Relaxed point defects in HfNiSi (Pnma)

Each is one defect in a periodic cell, named by the atoms that it adds and removes. Nearby atoms may have rearranged, and its site needn't be the most stable one. Unless it was free, the lattice is the bulk crystal's, which may come from another functional.

One Hf vacancy (Hf15Ni16Si16), relaxed in r2SCAN:
47
Lattice="-6.3931 0 7.1794 -6.3931 0 -7.1794 6.3931 -7.5415 0" pbc="T T T"
Si -1.461 -6.599 -6.353
Hf -3.324 -4.714 -5.881
Hf -6.489 -0.952 -4.901
Si -4.636 -2.846 -4.405
Si 1.751 -6.599 -4.286
Ni -2.276 -6.599 -4.023
Ni -2.287 -2.852 -4.046
Ni -4.076 -4.727 -3.15
Ni -4.084 -0.975 -3.145
Si -1.754 -0.95 -2.784
Si -1.679 -4.765 -2.731
Si -8.072 -0.891 -2.731
Hf -6.299 -2.854 -2.259
Hf 0.094 -2.802 -2.259
Hf 3.267 -6.599 -1.365
Hf -3.078 -6.599 -1.328
Hf -3.112 -2.836 -1.348
Si 1.369 -4.765 -0.886
Si -5.025 -0.891 -0.886
Si -4.951 -4.724 -0.801
Ni -0.923 -4.674 -0.456
Ni -7.316 -0.982 -0.456
Ni -7.31 -4.727 -0.44
Ni -0.917 -0.929 -0.44
Ni 0.929 -6.599 0.444
Ni -5.483 -2.813 0.435
Ni 0.91 -2.844 0.435
Ni -5.5 -6.599 0.483
Si -1.42 -6.599 0.806
Si -7.844 -2.834 0.82
Si -1.451 -2.822 0.82
Hf -3.296 -4.732 1.349
Hf -9.689 -0.925 1.349
Hf -3.324 -0.942 1.299
Hf -0.102 -4.716 2.25
Hf -6.495 -0.94 2.25
Hf -6.489 -4.704 2.278
Si 1.749 -6.599 2.763
Si -4.636 -2.81 2.774
Ni -2.291 -6.599 3.135
Ni -2.287 -2.804 3.133
Ni -4.084 -4.681 4.034
Ni -4.076 -0.929 4.029
Si -1.754 -4.706 4.395
Hf 0.101 -6.599 4.922
Hf -3.112 -2.82 5.831
Si -4.951 -0.932 6.378

One Ni vacancy (Hf16Ni15Si16), relaxed in r2SCAN:
47
Lattice="-6.3931 0 7.1794 -6.3931 0 -7.1794 6.3931 -7.5415 0" pbc="T T T"
Si -1.422 -6.599 -6.422
Hf -3.295 -4.714 -5.848
Hf -6.476 -0.902 -4.958
Si -4.651 -2.824 -4.405
Ni -2.305 -6.599 -4.041
Ni -2.289 -2.833 -4.045
Ni -4.082 -4.706 -3.162
Ni -4.083 -0.961 -3.125
Si -1.729 -4.715 -2.793
Si -1.74 -0.957 -2.769
Si -8.122 -0.942 -2.793
Hf 0.11 -6.599 -2.244
Hf -6.279 -2.837 -2.247
Hf 0.114 -2.819 -2.247
Hf -3.106 -6.599 -1.349
Hf 3.297 -6.599 -1.349
Hf -3.1 -2.849 -1.345
Si -4.965 -4.77 -0.788
Si 1.455 -4.702 -0.805
Si -4.938 -0.954 -0.805
Ni -7.324 -4.684 -0.458
Ni -0.893 -4.714 -0.45
Ni -0.931 -0.972 -0.458
Ni -7.286 -0.942 -0.45
Ni 0.899 -6.599 0.446
Ni -5.488 -2.86 0.454
Ni 0.905 -2.796 0.454
Si -1.456 -6.599 0.807
Si -7.845 -2.821 0.812
Si -1.452 -2.835 0.812
Hf -3.295 -0.942 1.331
Hf -3.278 -4.705 1.363
Hf -9.671 -0.951 1.363
Hf -6.476 -4.754 2.221
Hf -0.1 -4.717 2.259
Hf -6.493 -0.939 2.259
Si -4.604 -6.599 2.821
Si 1.746 -6.599 2.782
Si -4.651 -2.832 2.775
Ni -2.289 -2.823 3.135
Ni -2.259 -6.599 3.162
Ni -4.082 -0.95 4.018
Ni -4.083 -4.695 4.055
Si -1.74 -4.699 4.411
Hf 0.108 -6.599 4.951
Hf -3.1 -2.807 5.834
Si -4.965 -0.886 6.391

One Si vacancy (Hf16Ni16Si15), relaxed in r2SCAN:
47
Lattice="-6.3931 0 7.1794 -6.3931 0 -7.1794 6.3931 -7.5415 0" pbc="T T T"
Si -1.441 -6.599 -6.357
Hf -3.288 -4.696 -5.847
Hf -6.5 -0.962 -4.922
Si -4.691 -2.865 -4.403
Ni -2.311 -6.599 -4.014
Ni -2.323 -2.826 -4.036
Ni -4.106 -4.736 -3.136
Ni -4.124 -0.949 -3.126
Si -1.759 -4.717 -2.787
Si -8.152 -0.939 -2.787
Si -1.759 -0.938 -2.797
Hf 0.121 -6.599 -2.254
Hf -6.308 -2.838 -2.243
Hf 0.085 -2.818 -2.243
Hf -2.995 -6.599 -1.257
Hf 3.293 -6.599 -1.314
Hf -3.099 -2.827 -1.34
Si -4.919 -4.733 -0.805
Si 1.432 -4.707 -0.8
Si -4.961 -0.949 -0.8
Ni -0.951 -4.812 -0.454
Ni -7.344 -0.844 -0.454
Ni -7.277 -4.705 -0.443
Ni -0.884 -0.951 -0.443
Ni 0.932 -6.599 0.437
Ni -5.456 -6.599 0.459
Ni -5.47 -2.85 0.457
Ni 0.923 -2.806 0.457
Si -1.428 -2.863 0.787
Si -7.821 -2.793 0.787
Hf -3.288 -0.96 1.332
Hf -3.282 -4.687 1.39
Hf -9.675 -0.969 1.39
Hf -0.154 -4.846 2.172
Hf -6.547 -0.81 2.172
Hf -6.5 -4.694 2.258
Si -4.66 -6.599 2.754
Si 1.763 -6.599 2.751
Si -4.691 -2.791 2.776
Ni -2.323 -2.83 3.144
Ni -2.381 -6.599 3.193
Ni -4.106 -0.92 4.043
Ni -4.124 -4.707 4.053
Si -1.759 -4.718 4.383
Hf 0.101 -6.599 4.905
Hf -3.099 -2.829 5.839
Si -4.919 -0.923 6.374
